Relaxed crystal structures

NbW2MoB4 (Amm2), relaxed in r2SCAN:
{"group": "Amm2", "cell": {"a": 6.201, "b": 3.191, "c": 8.544}, "sites": [["Nb", "2a", 0, 0, 0], ["W", "4c", 0.2536, 0, 0.2904], ["Mo", "2b", 0.5, 0, 0.001], ["B", "2a", 0, 0, 0.7075], ["B", "2b", 0.5, 0, 0.7074], ["B", "4c", 0.2519, 0, 0.5873]]}

TaWB4 (P63mc), relaxed in r2SCAN:
{"group": "P6_3mc", "cell": {"a": 3.024, "c": 14.261}, "sites": [["W", "2b", "1/3", "2/3", 0.136], ["Ta", "2b", "1/3", "2/3", 0.3646], ["B", "2a", 0, 0, 0.2501], ["B", "2b", "2/3", "1/3", 0.2476], ["B", "2b", "1/3", "2/3", 0.9817], ["B", "2b", "1/3", "2/3", 0.5249]]}

TaWB6 (P63/mmc), relaxed in r2SCAN:
{"group": "P6_3/mmc", "cell": {"a": 5.218, "c": 6.406}, "sites": [["Ta", "2b", 0, 0, 0.25], ["W", "2c", "1/3", "2/3", 0.25], ["B", "12i", 0.3363, 0, 0]]}

TaWB8 (P-6m2), relaxed in r2SCAN:
{"group": "P-6m2", "cell": {"a": 2.963, "c": 11.164}, "sites": [["Ta", "1c", "1/3", "2/3", 0], ["W", "1f", "2/3", "1/3", 0.5], ["B", "2h", "1/3", "2/3", 0.2088], ["B", "2h", "1/3", "2/3", 0.3642], ["B", "2i", "2/3", "1/3", 0.147], ["B", "2i", "2/3", "1/3", 0.2984]]}

WReB8 (P-6m2), relaxed in r2SCAN:
{"group": "P-6m2", "cell": {"a": 2.936, "c": 10.882}, "sites": [["Re", "1c", "1/3", "2/3", 0], ["W", "1f", "2/3", "1/3", 0.5], ["B", "2h", "1/3", "2/3", 0.2042], ["B", "2h", "1/3", "2/3", 0.3597], ["B", "2i", "2/3", "1/3", 0.1337], ["B", "2i", "2/3", "1/3", 0.292]]}

WReB7 (P-3m1), relaxed in r2SCAN:
{"group": "P-3m1", "cell": {"a": 2.933, "c": 20.083}, "sites": [["Re", "2d", "1/3", "2/3", 0.0924], ["W", "2d", "2/3", "1/3", 0.3637], ["B", "2d", "2/3", "1/3", 0.0182], ["B", "2d", "2/3", "1/3", 0.1644], ["B", "2d", "1/3", "2/3", 0.2029], ["B", "2d", "2/3", "1/3", 0.2507], ["B", "2d", "1/3", "2/3", 0.2868], ["B", "2d", "1/3", "2/3", 0.4392], ["B", "2d", "2/3", "1/3", 0.4754]]}

WOsB4 (Pmma), relaxed in r2SCAN:
{"group": "Pmma", "cell": {"a": 7.511, "b": 2.902, "c": 5.062}, "sites": [["Os", "2e", 0.25, 0, 0.3337], ["W", "2f", 0.25, 0.5, 0.8325], ["B", "4i", 0.5453, 0, 0.3339], ["B", "4j", 0.5473, 0.5, 0.8329]]}

TaWB8 (R3m), relaxed in r2SCAN:
{"group": "R3m", "cell": {"a": 3.006, "c": 31.561}, "sites": [["W", "3a", 0, 0, 0], ["Ta", "3a", 0, 0, 0.8961], ["B", "3a", 0, 0, 0.0706], ["B", "3a", 0, 0, 0.125], ["B", "3a", 0, 0, 0.1785], ["B", "3a", 0, 0, 0.2805], ["B", "3a", 0, 0, 0.616], ["B", "3a", 0, 0, 0.7132], ["B", "3a", 0, 0, 0.7674], ["B", "3a", 0, 0, 0.824]]}

WReB8 (Pmmm), relaxed in r2SCAN:
{"group": "Pmmm", "cell": {"a": 2.983, "b": 4.952, "c": 5.714}, "sites": [["W", "1a", 0, 0, 0], ["Re", "1h", 0.5, 0.5, 0.5], ["B", "4u", 0, 0.1938, 0.3457], ["B", "4v", 0.5, 0.3082, 0.1557]]}
